Relaxed point defects in Cd5Sn3Ge2N10 (I-4)

Each is one defect in a periodic cell, named by the atoms that it adds and removes. Nearby atoms may have rearranged, and its site needn't be the most stable one. Unless it was free, the lattice is the bulk crystal's, which may come from another functional.

Ge in place of one N atom (Cd30Ge13N59Sn18, charge +5), loosely relaxed in r2SCAN:
120
Lattice="-11.2063 0 0 0 -11.2063 0 -5.6031 -5.6031 13.8974" pbc="T T T"
Cd -4.475 -8.923 0.042
Sn -3.245 -1.144 0.029
Cd -6.621 -2.262 0.053
N -10.81 -7.127 1.047
N -11.614 -3.983 1.097
N -2.59 -8.551 1.236
N -7.095 -6.398 1.156
N -4.09 -4.842 1.188
N -8.58 -2.647 1.18
N -6.404 -9.382 1.289
N -4.744 -1.847 1.268
N -1.736 -11.553 1.356
Ge -11.081 -11.088 1.882
Cd -5.577 -11.238 2.309
Ge -2.336 -10.002 2.338
Ge -6.714 -7.813 2.31
Cd -3.379 -6.675 2.297
Sn -11.212 -5.569 2.319
Cd -7.767 -4.597 2.305
Ge -4.464 -3.397 2.309
Cd -10.013 -8.605 2.39
Cd -1.265 -2.447 2.382
Ge -8.819 -1.552 2.57
N -10.551 -12.436 3.188
N -11.828 -9.879 3.257
N -3.743 -10.416 3.432
N -8.177 -8.186 3.433
N -5.225 -7.432 3.354
N -5.973 -3.778 3.352
N -7.446 -12.032 3.469
N -1.599 -6.016 3.513
N -9.573 -5.19 3.499
N -3.04 -3.049 3.476
Cd -3.348 -12.324 4.584
Cd -7.839 -10.084 4.6
Sn -4.502 -8.887 4.612
Sn -8.873 -6.706 4.728
Cd -5.582 -5.611 4.656
Sn -2.315 -4.516 4.728
Sn -6.625 -2.359 4.675
Sn -11.209 -11.176 4.83
Cd -12.32 -7.772 4.784
Cd -10.071 -3.53 4.895
N -5.136 -12.815 5.806
N -6.021 -9.601 5.757
N -2.997 -8.222 5.847
N -10.412 -7.491 5.848
N -12.743 -11.967 5.851
N -9.644 -10.452 5.859
N -7.403 -5.965 5.926
N -3.78 -5.251 5.938
N -11.995 -3.728 5.872
N -8.176 -2.988 5.869
Ge -12.349 -13.442 6.967
Cd -8.94 -12.338 6.97
Sn -5.591 -11.193 6.973
Cd -13.449 -10.064 6.955
Ge -10.038 -8.965 6.963
Cd -6.69 -7.841 7.011
Ge -3.371 -6.751 6.983
Cd -11.209 -5.626 7
Ge -7.811 -4.478 6.994
Cd -4.468 -3.385 7.04
N -10.836 -13.036 7.977
N -11.554 -9.371 7.97
N -8.565 -8.608 8.039
N -13.06 -6.386 8.029
N -9.345 -4.831 8.017
N -13.814 -13.796 8.053
N -7.201 -11.622 8.145
N -3.979 -10.76 8.139
N -4.834 -7.121 8.085
N -6.35 -4.095 8.088
Sn -10.099 -14.515 9.2
Cd -11.191 -11.196 9.245
Sn -12.292 -7.901 9.205
Cd -8.921 -6.717 9.2
Cd -13.457 -4.494 9.203
Cd -6.729 -13.457 9.326
Sn -14.487 -12.29 9.288
Sn -7.904 -10.098 9.305
Cd -4.464 -8.947 9.348
Sn -5.593 -5.609 9.258
N -11.618 -15.209 10.404
N -4.813 -13.021 10.442
N -10.763 -7.216 10.393
N -8.642 -13.806 10.465
N -13.018 -11.552 10.524
N -9.383 -10.834 10.528
N -6.377 -9.36 10.467
N -13.751 -8.59 10.476
N -7.088 -6.339 10.487
N -15.306 -4.85 10.477
Cd -7.916 -15.663 11.459
Ge -15.671 -14.513 11.47
Cd -12.259 -13.382 11.527
Cd -5.606 -11.204 11.543
Ge -6.749 -7.876 11.508
Cd -14.486 -6.734 11.457
Ge -8.988 -12.335 11.571
Ge -13.404 -10.056 11.582
Cd -10.089 -8.99 11.599
Sn -11.156 -5.611 11.576
N -6.009 -14.841 12.498
N -5.184 -7.518 12.527
N -14.204 -14.155 12.611
N -7.477 -11.964 12.625
N -14.934 -10.417 12.616
N -10.446 -12.715 12.702
N -11.95 -9.694 12.715
N -8.193 -8.2 12.654
N -12.805 -6.022 12.806
N -9.574 -5.184 12.829
Cd -5.594 -5.571 13.175
Sn -13.352 -15.55 13.779
Sn -6.752 -13.457 13.817
Cd -14.535 -12.263 13.778
Cd -7.876 -10.108 13.792
Sn -15.691 -8.946 13.807
Sn -11.187 -11.205 13.882

Ge in place of one N atom (Cd30Ge13N59Sn18, charge -1), loosely relaxed in r2SCAN:
120
Lattice="-11.2063 0 0 0 -11.2063 0 -5.6031 -5.6031 13.8974" pbc="T T T"
Cd -0.064 -11.181 0.002
Sn -7.962 -10.109 0.053
Cd -6.727 -2.26 0.087
Sn -3.324 -1.126 0.059
N -10.676 -7.19 1.054
N -11.616 -4.04 1.096
N -7.061 -6.347 1.189
N -4.116 -4.729 1.171
N -8.63 -2.638 1.235
N -1.825 -11.701 1.326
N -9.43 -10.873 1.275
N -6.469 -9.355 1.251
Ge -2.853 -8.413 1.265
N -4.853 -1.808 1.267
Cd -5.602 -11.16 2.342
Cd -10.172 -8.988 2.327
Ge -6.769 -7.828 2.312
Sn -11.193 -5.644 2.297
Cd -7.825 -4.504 2.284
Ge -4.482 -3.309 2.325
Ge -8.998 -1.16 2.334
Cd -1.088 -2.324 2.369
Ge -2.231 -10.255 2.468
Cd -3.487 -6.406 2.506
N -7.486 -11.983 3.39
N -8.282 -8.194 3.368
N -5.976 -3.748 3.376
N -2.982 -3.034 3.432
N -11.938 -9.801 3.52
N -5.348 -7.426 3.464
N -9.587 -5.196 3.503
N -10.443 -1.559 3.46
N -3.758 -10.57 3.554
N -1.537 -5.967 3.6
Cd -7.87 -10.073 4.543
Sn -4.493 -8.929 4.575
Sn -6.745 -2.279 4.597
Cd -3.333 -12.417 4.694
Sn -11.147 -11.273 4.692
Cd -12.343 -7.896 4.664
Sn -8.92 -6.736 4.674
Cd -5.634 -5.559 4.686
Sn -2.252 -4.451 4.749
Cd -10.071 -3.387 4.718
N -5.223 -12.846 5.805
N -6.037 -9.607 5.751
N -12.672 -11.986 5.874
N -9.651 -10.485 5.864
N -3.032 -8.231 5.854
N -10.435 -7.5 5.853
N -7.464 -5.966 5.918
N -3.766 -5.229 5.911
N -11.942 -3.736 5.937
N -8.193 -2.981 5.89
Cd -13.431 -10.099 6.878
Ge -10.053 -8.993 6.929
Ge -3.382 -6.749 6.944
Cd -11.18 -5.642 6.942
Ge -12.306 -13.438 6.987
Cd -8.944 -12.329 6.972
Sn -5.611 -11.201 6.952
Cd -6.712 -7.835 6.956
Ge -7.838 -4.468 6.978
Cd -4.501 -3.386 7.016
N -13.817 -13.791 8.036
N -10.815 -13.043 8.043
N -11.569 -9.39 7.96
N -8.577 -8.609 8.022
N -4.857 -7.102 8.049
N -13.068 -6.399 7.991
N -9.342 -4.838 8.037
N -3.985 -10.774 8.123
N -6.365 -4.108 8.086
N -7.186 -11.618 8.184
Cd -13.44 -4.505 9.15
Sn -10.072 -14.537 9.238
Sn -12.33 -7.918 9.172
Cd -8.928 -6.726 9.207
Sn -14.496 -12.306 9.287
Cd -11.193 -11.191 9.26
Sn -7.88 -10.059 9.31
Cd -4.467 -8.928 9.304
Sn -5.605 -5.614 9.266
Cd -6.706 -13.473 9.352
N -10.797 -7.241 10.334
N -11.625 -15.227 10.38
N -15.261 -4.874 10.402
N -8.611 -13.828 10.498
N -4.785 -13.077 10.468
N -13.032 -11.542 10.513
N -9.37 -10.809 10.497
N -6.363 -9.282 10.469
N -13.783 -8.57 10.478
N -7.108 -6.331 10.477
Ge -15.61 -14.602 11.502
Cd -12.322 -13.424 11.545
Ge -8.952 -12.308 11.546
Cd -5.528 -11.149 11.487
Cd -14.597 -6.722 11.545
Sn -11.249 -5.665 11.547
Cd -7.836 -15.678 11.596
Ge -13.41 -10.043 11.579
Cd -10.093 -8.972 11.603
Ge -6.747 -7.813 11.573
N -5.892 -14.98 12.543
N -7.388 -11.891 12.494
N -14.149 -14.238 12.625
N -10.471 -12.636 12.6
N -14.917 -10.409 12.633
N -5.248 -7.425 12.636
N -11.952 -9.682 12.703
N -8.231 -8.187 12.661
N -9.629 -5.254 12.714
N -12.842 -6.035 12.783
Cd -10.349 -14.598 13.738
Sn -6.611 -13.419 13.697
Cd -14.466 -12.309 13.783
Cd -7.855 -10.116 13.802
Sn -15.692 -8.917 13.839
Sn -11.171 -11.192 13.885

Ge in place of one N atom (Cd30Ge13N59Sn18, charge +4, atomic moments summing to 0.7 μB), loosely relaxed in r2SCAN:
120
Lattice="-11.2063 0 0 0 -11.2063 0 -5.6031 -5.6031 13.8974" pbc="T T T"
Cd -4.506 -8.928 0.029
Cd -6.634 -2.258 0.028
Sn -3.273 -1.142 0.031
Sn -7.916 -10.057 0.075
N -10.802 -7.148 1.045
N -11.606 -3.998 1.09
N -2.605 -8.556 1.23
N -7.09 -6.381 1.168
N -4.089 -4.837 1.187
N -8.578 -2.652 1.188
N -6.365 -9.349 1.263
N -4.772 -1.848 1.268
N -1.849 -11.587 1.425
Ge -11.19 -11.111 1.843
Cd -5.584 -11.205 2.292
Cd -9.966 -8.669 2.332
Ge -6.693 -7.817 2.3
Cd -3.383 -6.676 2.291
Sn -11.203 -5.589 2.311
Cd -7.775 -4.578 2.301
Ge -4.475 -3.393 2.308
Ge -2.385 -9.995 2.356
Cd -1.27 -2.474 2.376
Ge -8.801 -1.421 2.474
N -10.539 -12.418 3.159
N -11.853 -9.864 3.252
N -8.166 -8.18 3.426
N -5.221 -7.411 3.372
N -5.977 -3.775 3.358
N -7.432 -12.01 3.469
N -3.772 -10.401 3.469
N -1.596 -6.022 3.506
N -9.576 -5.19 3.496
N -3.047 -3.056 3.479
Cd -3.349 -12.325 4.581
Cd -7.831 -10.071 4.598
Sn -4.514 -8.865 4.634
Cd -12.31 -7.807 4.744
Sn -8.876 -6.709 4.716
Cd -5.586 -5.598 4.663
Sn -2.309 -4.524 4.725
Sn -6.642 -2.345 4.66
Sn -11.197 -11.172 4.802
Cd -10.068 -3.492 4.844
N -5.146 -12.812 5.799
N -12.729 -11.964 5.835
N -6.027 -9.586 5.783
N -10.414 -7.49 5.844
N -9.643 -10.448 5.854
N -2.986 -8.218 5.851
N -7.412 -5.96 5.923
N -3.773 -5.25 5.942
N -11.983 -3.723 5.856
N -8.184 -2.982 5.863
Ge -12.341 -13.438 6.955
Cd -8.937 -12.332 6.969
Sn -5.587 -11.193 6.975
Cd -13.438 -10.066 6.951
Ge -10.038 -8.963 6.962
Cd -6.698 -7.823 7.024
Ge -3.359 -6.75 6.987
Cd -11.202 -5.622 6.985
Ge -7.817 -4.47 6.988
Cd -4.471 -3.38 7.032
N -13.81 -13.793 8.038
N -10.831 -13.033 7.973
N -11.548 -9.372 7.977
N -8.569 -8.601 8.046
N -13.05 -6.381 8.031
N -9.343 -4.827 8.017
N -7.196 -11.624 8.15
N -3.97 -10.765 8.139
N -4.827 -7.118 8.086
N -6.35 -4.094 8.083
Sn -10.098 -14.513 9.202
Sn -12.282 -7.897 9.211
Cd -8.933 -6.707 9.217
Cd -13.453 -4.488 9.204
Cd -6.716 -13.461 9.337
Sn -14.472 -12.295 9.292
Cd -11.189 -11.203 9.257
Sn -7.9 -10.095 9.306
Cd -4.46 -8.946 9.349
Sn -5.585 -5.604 9.261
N -11.616 -15.204 10.393
N -4.797 -13.029 10.445
N -10.77 -7.198 10.407
N -8.635 -13.806 10.465
N -13.006 -11.569 10.534
N -9.375 -10.829 10.53
N -6.372 -9.363 10.472
N -13.748 -8.598 10.473
N -7.081 -6.344 10.481
N -15.3 -4.852 10.477
Cd -7.909 -15.669 11.467
Ge -15.632 -14.511 11.492
Cd -5.595 -11.212 11.549
Ge -6.744 -7.874 11.512
Cd -14.45 -6.727 11.468
Cd -12.284 -13.427 11.588
Ge -8.985 -12.335 11.571
Ge -13.397 -10.067 11.579
Cd -10.086 -8.978 11.596
Sn -11.192 -5.59 11.602
N -6 -14.846 12.491
N -5.171 -7.529 12.519
N -14.168 -14.217 12.632
N -7.47 -11.973 12.627
N -14.921 -10.433 12.625
N -10.442 -12.705 12.695
N -11.942 -9.697 12.706
N -8.189 -8.197 12.661
N -12.804 -6.006 12.826
N -9.569 -5.184 12.813
Cd -5.524 -5.568 13.165
Sn -6.751 -13.475 13.819
Cd -14.511 -12.31 13.762
Cd -7.874 -10.112 13.788
Sn -15.677 -8.952 13.808
Sn -11.188 -11.204 13.881

Ge in place of one Cd atom (Cd29Ge13N60Sn18, charge +2), relaxed in r2SCAN:
120
Lattice="-11.2063 0 0 0 -11.2063 0 -5.6031 -5.6031 13.8974" pbc="T T T"
Sn -5.603 -5.561 0.026
Sn -3.375 -1.126 0.022
Cd -0.039 -0.017 0.026
Sn -7.868 -10.16 0.082
Cd -4.48 -8.902 0.054
Ge -6.735 -2.268 0.058
N -10.764 -7.218 1.099
N -11.526 -3.974 1.13
N -8.35 -2.57 1.088
N -5.096 -1.958 1.076
N -6.361 -9.355 1.225
N -2.579 -8.594 1.224
N -7.107 -6.361 1.171
N -4.08 -4.842 1.189
N -1.915 -11.615 1.272
N -9.369 -10.88 1.264
Cd -5.593 -11.191 2.344
Ge -2.242 -10.083 2.32
Cd -10.092 -8.983 2.342
Ge -6.734 -7.837 2.291
Cd -3.359 -6.726 2.293
Sn -11.173 -5.617 2.312
Cd -7.824 -4.541 2.319
Ge -4.529 -3.413 2.295
Cd -1.103 -2.238 2.327
Ge -8.9 -1.131 2.328
N -5.235 -7.442 3.348
N -3.025 -2.988 3.329
N -7.424 -11.988 3.408
N -3.746 -10.445 3.385
N -11.952 -9.741 3.408
N -8.218 -8.193 3.382
N -5.993 -3.785 3.378
N -10.393 -1.558 3.373
N -1.596 -6.004 3.491
N -9.576 -5.187 3.518
Cd -3.332 -12.328 4.58
Sn -11.169 -11.245 4.594
Cd -7.85 -10.08 4.584
Sn -4.485 -8.919 4.583
Sn -2.308 -4.462 4.646
Sn -6.71 -2.302 4.624
Cd -12.318 -7.878 4.676
Sn -8.895 -6.736 4.69
Cd -5.6 -5.625 4.654
Cd -10.073 -3.354 4.725
N -5.163 -12.823 5.773
N -12.678 -11.976 5.799
N -9.689 -10.482 5.814
N -6.006 -9.616 5.763
N -3.008 -8.232 5.846
N -11.996 -3.731 5.849
N -10.425 -7.489 5.855
N -7.431 -5.971 5.92
N -3.762 -5.229 5.891
N -8.182 -2.981 5.892
Ge -12.335 -13.436 6.936
Cd -13.426 -10.116 6.892
Ge -10.062 -9.002 6.919
Ge -3.367 -6.744 6.94
Cd -11.199 -5.604 6.918
Cd -8.966 -12.32 6.955
Sn -5.582 -11.216 6.978
Cd -6.7 -7.844 6.979
Ge -7.823 -4.47 6.983
Cd -4.478 -3.378 7.009
N -10.841 -13.062 8.016
N -11.567 -9.391 7.976
N -8.577 -8.641 8.018
N -13.061 -6.38 8.002
N -9.344 -4.835 8.035
N -13.809 -13.769 8.055
N -4.835 -7.111 8.059
N -6.35 -4.103 8.097
N -7.19 -11.636 8.18
N -3.964 -10.791 8.173
Sn -10.097 -14.541 9.244
Sn -12.317 -7.902 9.176
Cd -8.923 -6.739 9.173
Cd -13.466 -4.491 9.169
Cd -11.19 -11.209 9.252
Sn -7.883 -10.083 9.322
Cd -4.484 -8.942 9.323
Sn -5.597 -5.624 9.267
Cd -6.707 -13.477 9.371
Sn -14.472 -12.31 9.361
N -11.649 -15.246 10.429
N -10.776 -7.247 10.366
N -8.638 -13.827 10.527
N -4.778 -13.092 10.545
N -9.374 -10.823 10.549
N -6.368 -9.341 10.53
N -13.779 -8.55 10.496
N -7.103 -6.366 10.476
N -15.283 -4.885 10.466
N -12.984 -11.519 10.61
Cd -14.581 -6.716 11.54
Cd -7.823 -15.702 11.551
Ge -15.65 -14.628 11.581
Cd -12.299 -13.446 11.626
Ge -8.978 -12.325 11.603
Cd -5.6 -11.221 11.579
Ge -13.445 -10.004 11.608
Cd -10.068 -8.977 11.596
Ge -6.731 -7.832 11.589
Sn -11.186 -5.666 11.576
N -5.952 -14.998 12.639
N -5.218 -7.433 12.65
N -14.131 -14.337 12.66
N -10.475 -12.638 12.701
N -7.466 -11.978 12.671
N -14.916 -10.447 12.662
N -8.226 -8.194 12.689
N -9.619 -5.169 12.779
N -12.027 -9.455 12.875
N -12.708 -6.283 12.943
Sn -6.712 -13.508 13.843
Cd -14.526 -12.387 13.798
Sn -15.627 -8.917 13.823
Cd -7.808 -10.082 13.852

Sn in place of one N atom (Cd30Ge12N59Sn19, charge +1), loosely relaxed in r2SCAN:
120
Lattice="-11.2063 0 0 0 -11.2063 0 -5.6031 -5.6031 13.8974" pbc="T T T"
Sn -7.973 -10.13 0.054
Cd -6.731 -2.275 0.081
Sn -3.315 -1.141 0.067
N -10.691 -7.221 1.046
N -4.117 -4.709 1.137
N -11.618 -4.05 1.072
Sn -2.89 -8.346 1.233
N -7.052 -6.359 1.196
N -8.629 -2.653 1.232
N -1.814 -11.71 1.32
N -9.426 -10.887 1.28
N -6.464 -9.367 1.27
N -4.857 -1.803 1.257
Cd -10.162 -9.011 2.328
Ge -6.782 -7.833 2.327
Sn -11.197 -5.652 2.265
Cd -7.836 -4.512 2.289
Ge -4.487 -3.297 2.315
Ge -8.992 -1.178 2.334
Cd -5.616 -11.188 2.362
Cd -1.072 -2.345 2.366
Ge -2.216 -10.343 2.535
Cd -3.699 -6.266 2.636
N -7.488 -11.998 3.395
N -8.288 -8.209 3.37
N -5.972 -3.765 3.369
N -2.971 -3.061 3.412
N -11.935 -9.806 3.528
N -5.372 -7.456 3.515
N -1.615 -6.068 3.483
N -9.617 -5.221 3.496
N -10.446 -1.564 3.45
N -3.769 -10.603 3.575
Cd -7.874 -10.091 4.551
Sn -4.504 -8.968 4.624
Sn -6.744 -2.295 4.599
Cd -3.332 -12.464 4.713
Sn -11.136 -11.291 4.701
Cd -12.328 -7.912 4.712
Sn -8.93 -6.75 4.674
Cd -5.674 -5.546 4.745
Sn -2.246 -4.499 4.711
Cd -10.056 -3.39 4.704
N -5.223 -12.87 5.807
N -6.055 -9.632 5.77
N -12.67 -12.008 5.863
N -9.652 -10.493 5.868
N -3.022 -8.25 5.856
N -10.435 -7.508 5.856
N -7.485 -5.984 5.926
N -3.753 -5.259 5.885
N -11.939 -3.775 5.887
N -8.193 -2.998 5.884
Cd -13.417 -10.121 6.89
Ge -10.052 -9.001 6.932
Ge -3.369 -6.764 6.944
Cd -11.168 -5.647 6.95
Ge -12.302 -13.474 6.957
Cd -8.936 -12.344 6.968
Sn -5.614 -11.229 6.958
Cd -6.715 -7.848 6.964
Ge -7.841 -4.476 6.982
Cd -4.487 -3.412 7.007
N -13.804 -13.82 8.017
N -10.816 -13.071 8.016
N -11.566 -9.387 7.967
N -8.578 -8.616 8.017
N -4.851 -7.114 8.033
N -13.054 -6.407 7.986
N -9.34 -4.847 8.042
N -3.982 -10.787 8.113
N -6.355 -4.124 8.073
N -7.188 -11.636 8.189
Cd -13.408 -4.517 9.147
Sn -10.063 -14.541 9.231
Cd -11.186 -11.207 9.223
Sn -12.313 -7.912 9.182
Cd -8.912 -6.736 9.193
Cd -6.688 -13.491 9.336
Sn -14.487 -12.324 9.257
Sn -7.875 -10.063 9.297
Cd -4.451 -8.932 9.284
Sn -5.585 -5.626 9.251
N -11.602 -15.217 10.407
N -6.359 -9.272 10.446
N -10.772 -7.226 10.355
N -15.231 -4.898 10.385
N -8.598 -13.837 10.493
N -4.765 -13.094 10.457
N -13.028 -11.539 10.483
N -9.375 -10.813 10.476
N -13.774 -8.573 10.473
N -7.095 -6.333 10.462
Cd -5.486 -11.124 11.42
Cd -7.812 -15.694 11.545
Ge -15.572 -14.625 11.469
Cd -12.353 -13.395 11.491
Ge -8.926 -12.301 11.508
Cd -14.575 -6.734 11.542
Ge -13.407 -10.049 11.564
Cd -10.088 -8.984 11.588
Ge -6.735 -7.811 11.557
Sn -11.215 -5.657 11.564
N -7.358 -11.851 12.435
N -5.86 -15.022 12.503
N -14.135 -14.248 12.627
N -10.445 -12.62 12.591
N -14.907 -10.425 12.628
N -8.235 -8.166 12.639
N -5.237 -7.433 12.627
N -11.949 -9.685 12.685
N -12.81 -6.036 12.791
N -9.589 -5.169 12.797
Sn -6.502 -13.387 13.545
Cd -10.599 -14.568 13.574
Cd -14.452 -12.317 13.776
Cd -7.853 -10.103 13.77
Sn -15.684 -8.926 13.825
Cd -5.65 -16.805 13.892
Sn -11.185 -11.178 13.875

Sn in place of one N atom (Cd30Ge12N59Sn19, charge +3), loosely relaxed in r2SCAN:
120
Lattice="-11.2063 0 0 0 -11.2063 0 -5.6031 -5.6031 13.8974" pbc="T T T"
Cd -6.682 -2.224 0.045
Sn -3.322 -1.152 0.02
Cd -4.488 -8.91 0.052
Sn -8.015 -9.948 0.167
N -10.781 -7.136 1.061
N -11.618 -3.998 1.107
N -2.574 -8.565 1.24
N -7.077 -6.378 1.176
N -4.093 -4.836 1.198
N -8.584 -2.683 1.226
N -6.321 -9.315 1.255
N -4.813 -1.862 1.268
N -1.943 -11.618 1.389
Sn -11.04 -11.329 1.588
Cd -9.837 -8.747 2.211
Cd -5.586 -11.181 2.273
Ge -2.332 -10.031 2.347
Ge -6.657 -7.811 2.314
Cd -3.367 -6.682 2.29
Sn -11.192 -5.592 2.328
Cd -7.772 -4.604 2.321
Ge -4.494 -3.394 2.317
Cd -1.305 -2.477 2.4
Ge -8.824 -1.551 2.606
N -11.784 -9.898 3.202
N -8.131 -8.15 3.446
N -5.191 -7.392 3.389
N -5.983 -3.783 3.381
N -10.5 -1.489 3.438
N -7.421 -12.026 3.475
N -3.74 -10.393 3.468
N -1.591 -6.026 3.516
N -9.579 -5.178 3.52
N -3.07 -3.068 3.499
Cd -3.345 -12.315 4.579
Cd -7.837 -10.066 4.581
Sn -4.491 -8.865 4.629
Cd -12.283 -7.863 4.68
Sn -8.881 -6.706 4.716
Cd -5.59 -5.603 4.684
Sn -2.311 -4.535 4.737
Sn -6.631 -2.349 4.688
Sn -11.186 -11.189 4.777
Cd -10.096 -3.438 4.825
N -5.13 -12.811 5.814
N -12.727 -11.952 5.84
N -6.02 -9.585 5.767
N -2.964 -8.209 5.846
N -10.424 -7.482 5.842
N -9.647 -10.438 5.854
N -7.42 -5.965 5.937
N -11.999 -3.74 5.886
N -8.179 -2.993 5.878
N -3.776 -5.248 5.959
Cd -8.95 -12.335 6.942
Cd -13.423 -10.058 6.94
Ge -12.348 -13.434 6.951
Sn -5.583 -11.182 6.969
Ge -10.041 -8.953 6.952
Cd -6.699 -7.829 7.015
Ge -3.35 -6.752 6.988
Cd -11.2 -5.623 6.978
Ge -7.821 -4.475 6.995
Cd -4.465 -3.377 7.046
N -10.835 -13.029 7.968
N -11.544 -9.357 7.983
N -8.578 -8.583 8.049
N -13.055 -6.371 8.045
N -9.341 -4.832 8.034
N -13.81 -13.779 8.05
N -7.204 -11.626 8.122
N -3.967 -10.739 8.129
N -4.827 -7.12 8.085
N -6.352 -4.097 8.09
Sn -10.109 -14.511 9.197
Cd -11.189 -11.197 9.245
Sn -12.277 -7.884 9.216
Cd -8.949 -6.702 9.25
Cd -13.464 -4.478 9.215
Cd -6.72 -13.453 9.324
Sn -14.464 -12.264 9.283
Sn -7.922 -10.106 9.275
Sn -5.586 -5.606 9.255
Cd -4.459 -8.937 9.358
N -11.622 -15.194 10.389
N -8.643 -13.78 10.448
N -4.804 -12.997 10.408
N -6.392 -9.389 10.433
N -10.797 -7.167 10.44
N -13.002 -11.535 10.521
N -9.381 -10.819 10.525
N -13.747 -8.583 10.475
N -7.071 -6.339 10.514
N -15.323 -4.845 10.504
Cd -7.969 -15.632 11.465
Ge -15.596 -14.447 11.479
Ge -6.773 -7.929 11.493
Cd -14.396 -6.721 11.491
Cd -12.261 -13.398 11.58
Ge -8.979 -12.317 11.574
Cd -5.593 -11.203 11.551
Ge -13.402 -10.052 11.585
Cd -10.109 -8.973 11.593
Sn -11.252 -5.558 11.645
N -5.167 -7.604 12.448
N -5.99 -14.783 12.465
N -14.122 -14.154 12.571
N -7.461 -11.965 12.633
N -14.926 -10.42 12.63
N -10.427 -12.685 12.698
N -11.956 -9.676 12.721
N -8.213 -8.212 12.654
Cd -5.587 -5.586 12.771
N -9.593 -5.178 12.807
N -12.856 -5.926 12.904
Sn -6.733 -13.458 13.842
Cd -14.5 -12.297 13.762
Cd -7.879 -10.11 13.805
Sn -15.687 -8.947 13.828
Sn -11.19 -11.192 13.885

Sn in place of one N atom (Cd30Ge12N59Sn19, charge +5), loosely relaxed in r2SCAN:
120
Lattice="-11.2063 0 0 0 -11.2063 0 -5.6031 -5.6031 13.8974" pbc="T T T"
Sn -3.258 -1.142 0.015
Cd -4.497 -8.93 0.06
Cd -6.621 -2.266 0.057
N -10.83 -7.086 1.047
N -11.626 -3.952 1.105
N -2.599 -8.554 1.236
N -7.093 -6.407 1.165
N -4.092 -4.848 1.193
N -8.565 -2.672 1.195
N -1.746 -11.543 1.308
N -6.424 -9.389 1.302
N -4.744 -1.852 1.265
Sn -10.895 -11.016 1.673
Cd -5.569 -11.241 2.311
Ge -2.319 -10.012 2.333
Ge -6.71 -7.818 2.323
Cd -3.374 -6.676 2.304
Sn -11.223 -5.526 2.333
Cd -7.753 -4.613 2.321
Ge -4.457 -3.399 2.311
Cd -1.263 -2.386 2.383
Cd -10.021 -8.458 2.483
Ge -8.78 -1.618 2.625
N -10.508 -12.491 3.224
N -11.837 -9.809 3.284
N -3.731 -10.424 3.426
N -5.214 -7.438 3.358
N -5.959 -3.787 3.363
N -7.411 -12.05 3.491
N -8.154 -8.163 3.48
N -1.597 -6.014 3.522
N -9.569 -5.183 3.509
N -3.027 -3.05 3.469
Cd -3.341 -12.328 4.585
Cd -7.832 -10.092 4.602
Sn -4.49 -8.897 4.61
Cd -12.312 -7.817 4.738
Cd -5.571 -5.622 4.663
Sn -2.311 -4.514 4.731
Sn -6.601 -2.374 4.699
Sn -11.199 -11.173 4.792
Sn -8.865 -6.679 4.766
Cd -10.068 -3.513 4.899
N -5.113 -12.824 5.823
N -12.728 -11.964 5.834
N -9.648 -10.445 5.848
N -6.01 -9.608 5.756
N -2.988 -8.221 5.844
N -10.417 -7.479 5.852
N -3.774 -5.25 5.945
N -11.991 -3.73 5.875
N -8.167 -2.991 5.88
N -7.385 -5.956 5.952
Cd -13.435 -10.067 6.94
Ge -12.348 -13.436 6.955
Cd -8.948 -12.332 6.951
Sn -5.581 -11.197 6.974
Ge -10.041 -8.96 6.955
Cd -6.683 -7.852 7.012
Ge -3.364 -6.756 6.981
Cd -11.216 -5.628 6.999
Ge -7.807 -4.471 7.014
Cd -4.461 -3.394 7.055
N -10.837 -13.029 7.967
N -11.55 -9.371 7.969
N -8.567 -8.602 8.038
N -13.065 -6.384 8.04
N -9.345 -4.832 8.03
N -13.806 -13.794 8.052
N -7.203 -11.632 8.127
N -3.966 -10.758 8.132
N -4.83 -7.124 8.087
N -6.347 -4.092 8.109
Sn -10.119 -14.509 9.192
Cd -11.198 -11.198 9.241
Sn -12.29 -7.905 9.203
Cd -8.925 -6.718 9.216
Cd -13.47 -4.494 9.207
Cd -6.727 -13.45 9.331
Sn -14.475 -12.286 9.283
Sn -7.922 -10.116 9.282
Cd -4.458 -8.952 9.342
Sn -5.591 -5.616 9.258
N -11.631 -15.205 10.403
N -8.658 -13.783 10.445
N -4.804 -13.014 10.431
N -6.385 -9.39 10.434
N -10.774 -7.208 10.401
N -13.013 -11.56 10.53
N -9.393 -10.83 10.524
N -13.747 -8.602 10.473
N -7.074 -6.339 10.524
N -15.32 -4.857 10.503
Cd -7.991 -15.631 11.436
Ge -15.662 -14.491 11.473
Cd -5.606 -11.21 11.542
Ge -6.769 -7.935 11.491
Cd -14.466 -6.753 11.46
Cd -12.268 -13.392 11.55
Ge -8.998 -12.326 11.572
Ge -13.403 -10.065 11.586
Cd -10.106 -8.993 11.595
Sn -11.192 -5.605 11.584
N -6.03 -14.797 12.476
N -5.186 -7.577 12.498
N -14.205 -14.16 12.623
N -7.483 -11.954 12.622
N -14.936 -10.426 12.618
N -8.21 -8.212 12.646
N -10.446 -12.718 12.708
N -11.954 -9.7 12.721
N -12.825 -6.021 12.827
Cd -5.722 -5.604 12.847
N -9.6 -5.183 12.823
Sn -13.414 -15.57 13.826
Sn -6.77 -13.442 13.826
Cd -14.534 -12.27 13.788
Cd -7.88 -10.105 13.805
Sn -15.682 -8.962 13.822
Sn -11.189 -11.209 13.889
